Relaxed surfaces of Ti3GeN (Cmcm)

Miller indices refer to the conventional cell with roughly a = 3.2 Å, b = 10.5 Å, c = 8.1 Å. A slab's termination, or an adsorbate's site, needn't be the most stable one. Unless it was free, the lattice is the bulk crystal's, which may come from another functional.

A (130) slab (10 Ge, 10 N and 30 Ti atoms), relaxed in r2SCAN+rVV10:
50
Lattice="7.0449 0 0 0 8.0544 0 0 0 25.1719" pbc="T T F"
Ge 1.986 6.041 7.198
Ti 4.516 6.041 7.734
Ti 6.893 4.465 7.753
Ti 6.893 7.617 7.753
N 4.901 0.017 7.904
N 4.901 4.01 7.904
Ge 0.853 2.014 8.014
Ti 2.907 0.37 8.212
Ti 2.907 3.657 8.212
Ti 5.307 2.014 8.382
Ge 6.842 6.041 9.733
Ti 2.4 6.041 9.873
Ti 4.815 4.391 10.044
Ti 4.815 7.691 10.044
N 2.764 0.015 10.239
N 2.764 4.013 10.239
Ti 0.728 0.424 10.437
Ti 0.728 3.603 10.437
Ti 3.181 2.014 10.575
Ge 5.768 2.014 10.86
Ge 4.719 6.041 12.051
Ti 2.665 4.405 12.297
Ti 0.272 6.041 12.27
Ti 2.665 7.677 12.297
N 0.643 0 12.586
N 0.643 4.027 12.586
Ti 5.665 0.377 12.875
Ti 1.013 2.014 12.902
Ti 5.665 3.65 12.875
Ge 3.611 2.014 13.121
Ge 2.562 6.041 14.312
Ti 5.149 6.041 14.597
Ti 0.557 4.451 14.735
Ti 0.557 7.63 14.735
N 5.566 4.042 14.933
N 5.566 8.04 14.933
Ti 3.516 0.364 15.127
Ti 3.516 3.663 15.127
Ti 5.93 2.014 15.299
Ge 1.488 2.014 15.439
Ti 3.023 6.041 16.79
Ti 5.423 4.397 16.96
Ti 5.423 7.685 16.96
Ge 0.432 6.041 17.158
N 3.429 4.044 17.268
N 3.429 8.037 17.268
Ti 1.437 0.438 17.418
Ti 3.814 2.014 17.437
Ti 1.437 3.589 17.418
Ge 6.344 2.014 17.974

A (011) slab (8 Ge, 8 N and 24 Ti atoms), relaxed in r2SCAN+rVV10:
40
Lattice="3.1659 0 0 0 13.1601 0 0 0 26.8165" pbc="T T F"
Ti 0 12.244 7.448
Ti 1.583 9.96 7.553
Ti 0 2.861 8.32
N 1.583 4.143 8.546
Ge 1.583 0.802 8.563
Ge 1.583 7.517 8.566
N 0 10.673 8.66
Ti 0 5.427 9.087
Ti 1.583 11.556 9.762
Ti 0 9.109 9.971
Ti 1.583 3.324 10.55
Ti 0 0.854 10.683
Ti 1.583 6.956 11.27
N 1.583 1.676 11.793
Ge 0 4.941 11.794
N 0 8.222 11.831
Ge 0 11.55 11.853
Ti 1.583 9.512 12.346
Ti 0 2.481 12.93
Ti 1.583 0.043 13.099
Ti 0 7.374 13.717
Ti 1.583 4.935 13.887
Ti 0 11.065 14.47
Ge 1.583 2.475 15.022
N 0 5.741 15.024
Ge 1.583 9.027 14.964
N 1.583 12.355 14.985
Ti 0 0.46 15.547
Ti 1.583 6.563 16.134
Ti 0 4.093 16.266
Ti 1.583 11.468 16.846
Ti 0 9.021 17.054
Ti 1.583 1.989 17.73
N 1.583 9.904 18.157
N 0 3.274 18.271
Ge 0 6.615 18.254
Ge 0 13.059 18.25
Ti 1.583 4.555 18.496
Ti 0 10.616 19.264
Ti 1.583 8.333 19.369

A (001) slab (4 Ge, 4 N and 12 Ti atoms), relaxed in r2SCAN+rVV10 with the first 7 atoms held:
20
Lattice="3.1659 0 0 1.583 5.2037 0 0 0 29.1785" pbc="T T F"
Ti 1.583 1.325 13.007
N 0 0 13.391
Ti 3.166 3.879 13.774
Ti 3.166 0.509 15.404
Ge 1.583 2.564 15.404
Ti 3.166 3.879 17.035
N 0 0 17.418
Ge 1.583 2.588 7.217
Ti 3.166 0.511 7.46
Ti 3.166 3.846 8.945
N 1.583 5.198 9.377
Ti 1.583 1.318 9.748
Ge 3.166 2.641 11.374
Ti 1.583 4.695 11.377
Ti 1.583 1.33 17.782
Ge 3.166 2.607 19.435
Ti 1.583 4.705 19.433
Ti 1.583 1.298 21.09
N 1.583 5.183 21.558
Ti 3.166 3.883 21.728

A (132) slab (12 Ge, 12 N and 36 Ti atoms), relaxed in r2SCAN+rVV10:
60
Lattice="7.0449 0 0 -2.7767 9.3139 0 0 0 26.2405" pbc="T T F"
Ge 3.132 1.612 7.372
Ti 0.593 1.581 7.603
Ti 3.929 7.953 7.75
N 0.045 3.468 8.021
Ti 2.052 3.896 8.145
Ti 5.083 3.035 8.213
N 2.1 8.117 8.2
Ge 4.191 5.489 8.408
Ti 0.154 8.421 8.508
Ti -0.333 5.287 8.88
Ti 5.28 0.434 9.331
Ge 0.851 0.213 9.615
Ti 2.08 6.713 9.617
N 0.02 6.948 10.032
Ti 2.851 1.845 10.069
N 4.904 2.319 10.119
Ti -0.07 2.724 10.111
Ti -2.039 7.109 10.459
Ge 1.943 4.327 10.638
Ti 4.532 4.245 10.781
Ti 0.372 8.535 11.351
Ge 2.97 8.42 11.572
Ti -0.091 5.605 11.708
N 2.777 1.127 12.088
Ti 4.809 1.604 12.063
N 4.912 5.796 12.109
Ti 0.725 0.67 12.177
Ti 2.87 5.991 12.535
Ge -0.188 3.144 12.668
Ti 2.405 3.039 12.835
Ti -1.763 7.368 13.405
Ge 0.831 7.263 13.573
Ti 4.818 4.417 13.706
Ti 2.694 0.423 14.064
N 2.775 4.612 14.131
Ti 2.879 8.804 14.178
N -2.134 9.281 14.153
Ti 0.733 4.802 14.533
Ge 4.717 1.988 14.668
Ti 0.27 1.873 14.889
Ti 3.156 6.163 15.459
Ge -1.3 6.08 15.602
Ti 2.682 3.299 15.782
Ti 0.713 7.683 16.129
N 2.783 8.088 16.122
N 0.622 3.459 16.208
Ti -2.208 8.563 16.171
Ge 2.568 0.881 16.626
Ti 5.607 3.695 16.623
Ti 5.184 0.66 16.91
Ti 0.976 5.12 17.361
Ti 0.489 1.986 17.732
Ge 3.496 4.918 17.833
N 5.588 2.291 18.041
Ti 2.604 7.373 18.027
Ti -1.41 6.512 18.095
N 0.598 6.939 18.22
Ti 3.759 2.455 18.491
Ti 0.049 8.827 18.637
Ge -2.49 8.795 18.868

A (133) slab (12 Ge, 12 N and 36 Ti atoms), relaxed in r2SCAN+rVV10 with the first 25 atoms held:
60
Lattice="7.0449 0 0 -0.6426 10.6814 0 0 0 25.6447" pbc="T T F"
Ti 2.51 8.903 10.877
Ge 5.095 8.761 11.04
Ge 1.95 3.386 11.078
N 0 6.074 11.059
Ti 4.535 3.245 11.241
Ti 4.999 6.181 11.519
Ti 0.088 10.176 11.897
N 2.134 10.646 11.941
Ti 4.822 0.435 11.984
Ti -0.088 4.43 12.362
Ti 0.376 7.367 12.64
Ge 6.861 1.85 12.842
N 4.911 4.538 12.822
Ge 2.961 7.225 12.803
Ti 2.401 1.709 13.005
Ti 2.865 4.645 13.282
Ti 4.999 8.64 13.661
N 0 9.11 13.704
Ti 2.046 9.581 13.748
Ti 4.822 2.894 14.126
Ti 5.287 5.831 14.404
Ge 4.727 0.314 14.605
N 2.777 3.002 14.586
Ge 0.827 5.689 14.566
Ti 0.267 0.173 14.768
Ge 3.185 1.208 7.379
Ti 0.613 1.318 7.61
Ti 2.17 9.359 8.169
N 0.036 3.034 8.379
Ti 5.058 2.562 8.478
Ti 2.071 3.392 8.552
Ti 4.061 7.48 8.956
Ge 4.196 4.913 9.148
Ti 4.568 10.431 9.077
N 2.103 7.619 9.232
Ge 0.123 10.232 9.329
Ti 6.726 4.665 9.558
Ti 0.127 7.679 9.813
Ti 2.823 1.029 10.101
N 4.901 1.467 10.194
Ti -0.075 1.898 10.266
Ti 2.088 5.95 10.479
Ti 0.689 3.124 15.165
Ti 2.856 7.166 15.375
N 4.911 7.61 15.46
Ti -0.074 8.042 15.564
Ti 2.645 1.389 15.816
Ti 3.104 4.401 16.086
Ge 1.98 9.515 16.307
N 0.687 1.438 16.404
Ge 5.627 4.156 16.492
Ti 5.768 1.561 16.733
Ti 4.564 9.335 16.679
Ti 0.724 5.641 17.083
Ti 4.763 6.521 17.169
N 2.75 6.032 17.263
Ti -0.06 10.398 17.558
N 5.825 0.086 17.887
Ti 2.192 7.755 18.033
Ge -0.347 7.755 18.278

A (152) slab (14 Ge, 14 N and 42 Ti atoms), relaxed in r2SCAN+rVV10:
70
Lattice="9.4722 0 0 -4.1815 8.7735 0 0 0 25.0963" pbc="T T F"
Ge -2.672 6.192 7.29
Ti 7.42 3.529 7.511
Ti 0.295 1.745 7.577
N -0.055 3.712 7.723
Ge 2.832 1.498 7.817
Ti 0.692 8.597 7.827
Ti 4.489 7.608 7.91
N 2.582 8.101 7.911
Ti 1.938 3.923 8.247
Ti -0.36 5.65 8.294
Ti 7.172 1 8.948
Ge 4.158 5.238 8.88
Ti 4.794 2.65 9.009
Ti -2.013 7.903 9.212
N 0.02 7.394 9.323
N 6.809 3.012 9.372
Ti 2.096 6.858 9.412
Ge 0.12 0.586 9.77
Ti -0.602 3.207 9.786
Ti 6.603 5.029 9.796
Ti 2.143 2.051 10.508
Ti 4.514 0.272 10.578
Ge 1.441 4.655 10.619
Ti 4.772 7.094 10.823
N 4.19 2.293 10.928
N -2.636 6.733 10.919
Ti -0.6 6.285 11.029
Ti 6.25 2.574 11.33
Ge 2.767 8.706 11.347
Ti 3.92 4.334 11.373
Ti -2.386 8.404 12.096
Ti -0.506 1.369 12.203
Ge -1.186 3.994 12.178
N 1.536 1.628 12.548
N 4.181 6.015 12.548
Ti 2.124 6.445 12.483
Ti 6.239 5.586 12.613
Ti 3.578 1.888 12.894
Ge 0.077 8.036 12.918
Ti 1.276 3.626 13
Ge 5.596 3.324 13.749
Ti 4.443 7.696 13.723
Ti 6.295 0.683 13.767
Ti -0.509 5.745 14.067
N 8.355 0.964 14.168
N 1.527 5.297 14.177
Ti 3.591 4.937 14.273
Ti 8.03 2.985 14.518
Ge -2.55 7.376 14.477
Ti 0.929 1.206 14.588
Ti 3.674 0.05 15.311
Ge 2.953 2.671 15.327
Ti 1.759 7.001 15.3
N 5.735 0.244 15.724
Ti 6.267 5.172 15.684
N -1.13 4.636 15.773
Ti 0.904 4.127 15.885
Ti 7.751 0.607 16.087
Ti 5.372 2.257 16.148
Ge 4.205 6.792 16.216
Ti -0.749 6.381 16.802
Ti -3.047 8.108 16.85
N 5.781 3.93 17.185
Ti 3.874 4.422 17.186
Ge 0.24 1.759 17.279
Ti 7.671 3.434 17.27
N -1.054 8.318 17.373
Ti 2.777 1.512 17.519
Ti 0.943 8.501 17.585
Ge 1.563 5.838 17.807

A (112) slab (20 Ge, 20 N and 60 Ti atoms), relaxed in r2SCAN+rVV10:
100
Lattice="10.2453 0 0 -1.9566 10.7009 0 0 0 26.8033" pbc="T T F"
N 3.094 0.788 7.622
N 8.16 0.595 7.687
Ge -0.266 3.576 7.752
Ge -1.329 8.634 7.802
Ti 1.855 2.136 8.099
Ti 0.88 7.425 8.149
Ti 4.693 1.35 8.449
Ti 7.725 2.225 8.517
Ti 3.779 6.582 8.518
Ti 9.854 0.262 8.571
Ti 6.602 7.572 8.584
Ti 8.861 5.735 8.693
Ti 6.072 4.883 8.751
Ti 5.118 10.221 8.772
Ge 3.784 3.746 8.919
Ge 2.876 8.953 8.922
Ti 0.51 10.285 8.986
Ti 1.44 4.983 9.193
N 1.195 1.147 9.726
N 6.362 1.168 9.739
N 0.198 6.516 9.809
N 5.349 6.492 9.808
Ti -0.068 2.688 10.393
Ge 7.953 4.035 10.391
Ge 6.958 9.379 10.383
Ti -1.053 8.048 10.46
Ti 2.82 1.978 10.831
Ti 1.848 7.323 10.835
Ti 5.652 2.806 10.854
Ti 4.658 8.136 10.893
Ti 5.053 0.086 11.018
Ti 7.914 0.958 11.135
Ti 4.066 5.418 11.082
Ti 6.935 6.308 11.12
Ti 0.547 0.221 11.48
Ti -0.451 5.589 11.535
Ge 1.81 4.225 11.61
Ge 0.847 9.594 11.561
N 4.381 1.73 12.167
N 9.515 1.741 12.168
N 3.391 7.084 12.201
N 8.521 7.107 12.203
Ge 5.958 4.585 12.787
Ge 4.971 9.93 12.793
Ti 8.228 3.252 12.864
Ti 7.245 8.617 12.887
Ti 0.844 2.511 13.276
Ti 3.693 3.36 13.301
Ti -0.121 7.885 13.289
Ti 2.707 8.728 13.323
Ti 3.109 0.674 13.48
Ti 5.937 1.518 13.515
Ti 2.123 6.043 13.503
Ti 4.972 6.891 13.527
Ti 8.816 0.786 13.916
Ti 7.834 6.151 13.939
Ge -0.142 4.817 14.016
Ge -1.112 10.174 14.011
N 2.425 2.319 14.603
N 7.541 2.295 14.601
N 1.435 7.673 14.636
N 6.546 7.661 14.635
Ge 4.006 5.178 15.193
Ge 3.012 10.509 15.242
Ti 6.267 3.814 15.268
Ti 5.269 9.182 15.323
Ti 9.126 3.095 15.684
Ti 1.75 3.985 15.721
Ti 8.147 8.445 15.668
Ti 0.763 9.317 15.785
Ti 1.158 1.267 15.91
Ti 0.164 6.597 15.949
Ti 3.968 2.079 15.968
Ti 2.996 7.424 15.972
Ti 6.869 1.354 16.343
Ge 9.103 0.023 16.42
Ge 8.108 5.367 16.413
Ti 5.884 6.715 16.41
N 0.467 2.911 16.995
N 5.618 2.887 16.994
N -0.546 8.235 17.065
N 4.621 8.256 17.077
Ti 4.376 4.42 17.611
Ti 3.349 9.819 17.817
Ge 2.94 0.449 17.881
Ge 2.032 5.657 17.885
Ti -1.259 9.882 18.031
Ti 7.2 3.667 18.11
Ti -0.256 4.52 18.052
Ti 9.459 1.831 18.219
Ti 6.207 9.14 18.232
Ti 2.037 2.821 18.285
Ti 8.336 7.177 18.286
Ti 1.123 8.053 18.354
Ti 4.936 1.978 18.654
Ti 3.961 7.267 18.704
Ge 7.145 0.769 19.001
Ge 6.082 5.827 19.051
N 7.901 8.808 19.116
N 2.722 8.614 19.181

A (131) slab (10 Ge, 10 N and 30 Ti atoms), relaxed in r2SCAN+rVV10 with the first 20 atoms held:
50
Lattice="7.0449 0 0 2.1341 8.387 0 0 0 25.4101" pbc="T T F"
Ti 0.554 1.704 10.932
Ti 8.063 7.617 10.859
N 5.553 1.259 11.091
Ge 2.593 3.349 11.115
Ge 3.603 7.557 11.066
Ti 3.508 0.814 11.249
Ti 5.178 3.289 11.323
Ti 7.599 4.836 11.842
N 5.553 5.127 12.214
Ti 3.508 5.418 12.586
Ti 5.929 6.965 13.105
Ti 5.465 1.052 13.178
N 3.419 0.607 13.337
Ge 8.514 6.905 13.312
Ge 7.503 2.697 13.361
Ti 1.374 0.162 13.495
Ti 3.043 2.637 13.569
Ti 5.465 4.184 14.087
N 3.419 4.475 14.459
Ti 1.374 4.766 14.832
Ti 4.532 6.151 7.548
N 2.721 6.61 7.806
Ti 7.85 6.78 8.208
Ge 5.744 8.344 8.332
Ge 4.77 3.914 8.717
N 0.602 1.942 8.788
Ti 2.594 2.371 8.781
Ti 3.172 8.34 8.756
Ti 5.664 1.431 9.036
Ti 7.292 3.916 9.164
Ti 2.727 5.447 9.571
N 7.671 5.778 9.957
Ti 5.624 6.11 10.256
Ti 3.782 6.294 15.359
Ti 3.319 0.405 15.477
Ge 6.372 6.246 15.525
Ge 5.344 2.088 15.583
N 3.403 8.341 15.559
Ti 8.395 7.932 15.681
Ti 0.917 2.019 15.943
Ti 3.307 3.491 16.41
N 1.274 3.883 16.708
Ti 6.313 4.17 16.989
Ti 1.641 5.708 17.486
Ti 3.267 8.012 17.573
Ti 6.236 7.213 17.845
Ti 5.581 1.196 17.87
N 8.27 7.67 17.87
Ge 3.026 1.252 18.036
Ge 4.178 5.511 17.965

A (012) slab (12 Ge, 12 N and 36 Ti atoms), relaxed in r2SCAN+rVV10:
60
Lattice="3.1659 0 0 0 22.319 0 0 0 25.9399" pbc="T T F"
Ge 0 0.509 7.351
Ti 1.583 7.142 7.662
N 0 8.289 8.131
N 0 19.492 8.163
Ti 1.583 2.314 8.298
Ti 1.583 18.194 8.299
Ti 1.583 20.895 8.342
Ti 1.583 14.226 8.507
Ti 1.583 9.337 9.037
Ge 1.583 5.013 9.057
Ge 0 16.221 9.067
Ti 0 11.999 9.308
Ti 0 7.051 9.985
Ti 0 0.601 10.093
N 1.583 13.071 10.119
N 1.583 1.962 10.266
Ti 0 19.238 10.315
Ti 0 3.338 10.406
Ti 0 14.238 10.907
Ge 0 9.969 11.065
Ti 1.583 16.871 11.101
Ge 1.583 21.112 11.102
Ti 1.583 11.935 11.837
Ti 1.583 5.434 11.888
N 0 17.975 11.943
N 0 6.803 12.035
Ti 1.583 8.175 12.187
Ti 1.583 1.699 12.307
Ti 1.583 19.057 12.828
Ge 1.583 14.807 12.912
Ge 0 3.645 13.028
Ti 0 21.714 13.112
Ti 0 16.753 13.633
Ti 0 10.277 13.752
N 1.583 11.65 13.904
N 1.583 0.477 13.997
Ti 0 6.518 14.103
Ti 0 13.018 14.052
Ti 0 1.581 14.839
Ge 0 19.659 14.838
Ge 1.583 8.483 14.875
Ti 1.583 4.214 15.033
Ti 1.583 15.114 15.534
Ti 1.583 21.533 15.625
N 0 16.49 15.673
N 0 5.381 15.821
Ti 1.583 17.851 15.847
Ti 1.583 11.401 15.955
Ti 1.583 6.453 16.632
Ge 1.583 2.231 16.873
Ti 0 9.115 16.903
Ge 0 13.439 16.883
Ti 0 4.227 17.433
Ti 0 0.259 17.641
Ti 0 16.138 17.642
Ti 0 19.876 17.598
N 1.583 10.163 17.809
N 1.583 21.279 17.776
Ti 0 11.31 18.278
Ge 1.583 17.943 18.589

A (114) slab (14 Ge, 14 N and 42 Ti atoms), relaxed in r2SCAN+rVV10:
70
Lattice="5.4392 0 0 -1.7537 14.5485 0 0 0 26.2265" pbc="T T F"
Ge 3.132 1.752 7.491
Ti 2.08 13.723 7.598
Ti 2.461 5.753 7.901
Ge 4.158 7.887 8.15
Ti 1.355 8.375 8.137
Ti 0.529 1.053 8.17
N 2.619 11.959 8.169
N 0.891 4.692 8.254
Ti 4.674 3.626 8.487
Ti 3.543 10.342 8.842
Ti 1.01 11.299 9.142
Ge 0.224 13.832 9.305
Ti 1.8 3.315 9.407
Ti 0.332 6.135 9.571
N 1.828 9.505 9.745
N 0.024 2.216 9.76
Ti 3.306 13.002 9.881
Ti 3.719 1.082 10.08
Ge 3.458 5.218 10.181
Ti 2.659 7.703 10.478
Ti 0.074 8.768 10.648
Ti 0.834 0.864 11.135
Ge -0.708 11.234 11.05
Ti 4.972 3.455 11.358
N 0.909 6.977 11.412
N 2.77 14.259 11.431
Ti 2.299 10.481 11.516
Ti 1.023 13.103 11.729
Ge 2.531 2.711 11.876
Ti 1.722 5.199 12.17
Ti 4.628 6.25 12.348
Ge 3.831 8.731 12.679
Ti 3.568 12.887 12.786
Ti 4.05 0.937 13.052
N 0 4.459 13.113
N 1.843 11.733 13.113
Ti 1.389 7.981 13.175
Ti 0.118 10.58 13.44
Ge 1.608 0.187 13.547
Ti 0.811 2.669 13.878
Ti 3.717 3.719 14.057
Ge 2.908 6.208 14.35
Ti 2.662 10.364 14.498
Ti 1.387 12.986 14.711
N 4.53 1.941 14.814
N 0.915 9.208 14.795
Ti 0.467 5.463 14.869
Ti -0.834 8.055 15.092
Ge -1.045 12.232 15.176
Ti 5.365 0.15 15.578
Ti 2.78 1.215 15.748
Ge 1.981 3.7 16.045
Ti 1.72 7.836 16.147
Ti 0.38 10.464 16.346
N -0.024 6.702 16.467
N 1.858 13.962 16.481
Ti -0.332 2.784 16.655
Ti 3.639 5.603 16.819
Ge 3.462 9.635 16.921
Ti 2.676 12.167 17.084
Ti 0.142 13.125 17.384
Ti 0.765 5.292 17.74
N 4.548 4.226 17.972
Ti 4.084 0.543 18.09
Ge 1.281 1.031 18.077
Ti -0.529 7.865 18.056
N 1.067 11.508 18.057
Ti 2.978 3.165 18.325
Ti 1.606 9.744 18.629
Ge 2.307 7.166 18.735

A (023) slab (10 Ge, 10 N and 30 Ti atoms), relaxed in r2SCAN+rVV10 with the first 20 atoms held:
50
Lattice="3.1659 0 0 1.583 17.5665 0 0 0 26.9639" pbc="T T F"
N 1.583 12.027 11.508
Ge 3.166 8.825 12.122
Ti 1.583 0.46 12.338
Ti 1.583 4.203 12.434
Ti 3.166 13.029 12.456
N 3.166 5.556 12.701
Ti 1.583 15.65 12.946
Ti 1.583 6.909 12.968
Ti 1.583 10.652 13.064
Ge 3.166 2.287 13.28
N 3.166 16.652 13.894
Ge 1.583 13.45 14.508
Ti 3.166 5.085 14.724
Ti 3.166 0.087 14.842
Ti 3.166 8.827 14.82
N 1.583 10.181 15.087
Ti 1.583 2.708 15.332
Ti 3.166 11.534 15.354
Ti 3.166 15.276 15.45
Ge 1.583 6.911 15.666
Ge 1.583 17.328 7.329
Ti 3.166 8.687 7.676
Ti 3.166 12.617 7.864
N 1.583 13.924 7.853
Ti 3.166 15.302 8.146
Ti 1.583 6.457 8.164
Ti 1.583 1.483 8.437
Ge 1.583 10.6 8.459
N 3.166 7.345 9.144
Ge 1.583 4.158 9.532
Ti 1.583 13.442 9.974
Ti 1.583 8.409 10.067
Ti 1.583 17.165 10.056
N 1.583 0.947 10.348
Ti 3.166 11.028 10.545
Ti 3.166 2.314 10.631
Ti 3.166 6.011 10.692
Ge 3.166 15.256 10.895
N 3.166 3.74 16.273
Ge 1.583 0.546 16.913
Ti 1.583 9.633 17.07
Ti 1.583 4.711 17.223
Ti 1.583 13.477 17.247
N 3.166 14.825 17.563
Ti 1.583 16.132 17.553
Ti 3.166 2.422 17.746
Ti 3.166 7.28 17.754
Ge 3.166 11.511 18.135
N 1.583 8.227 18.789
Ti 3.166 9.298 19.382
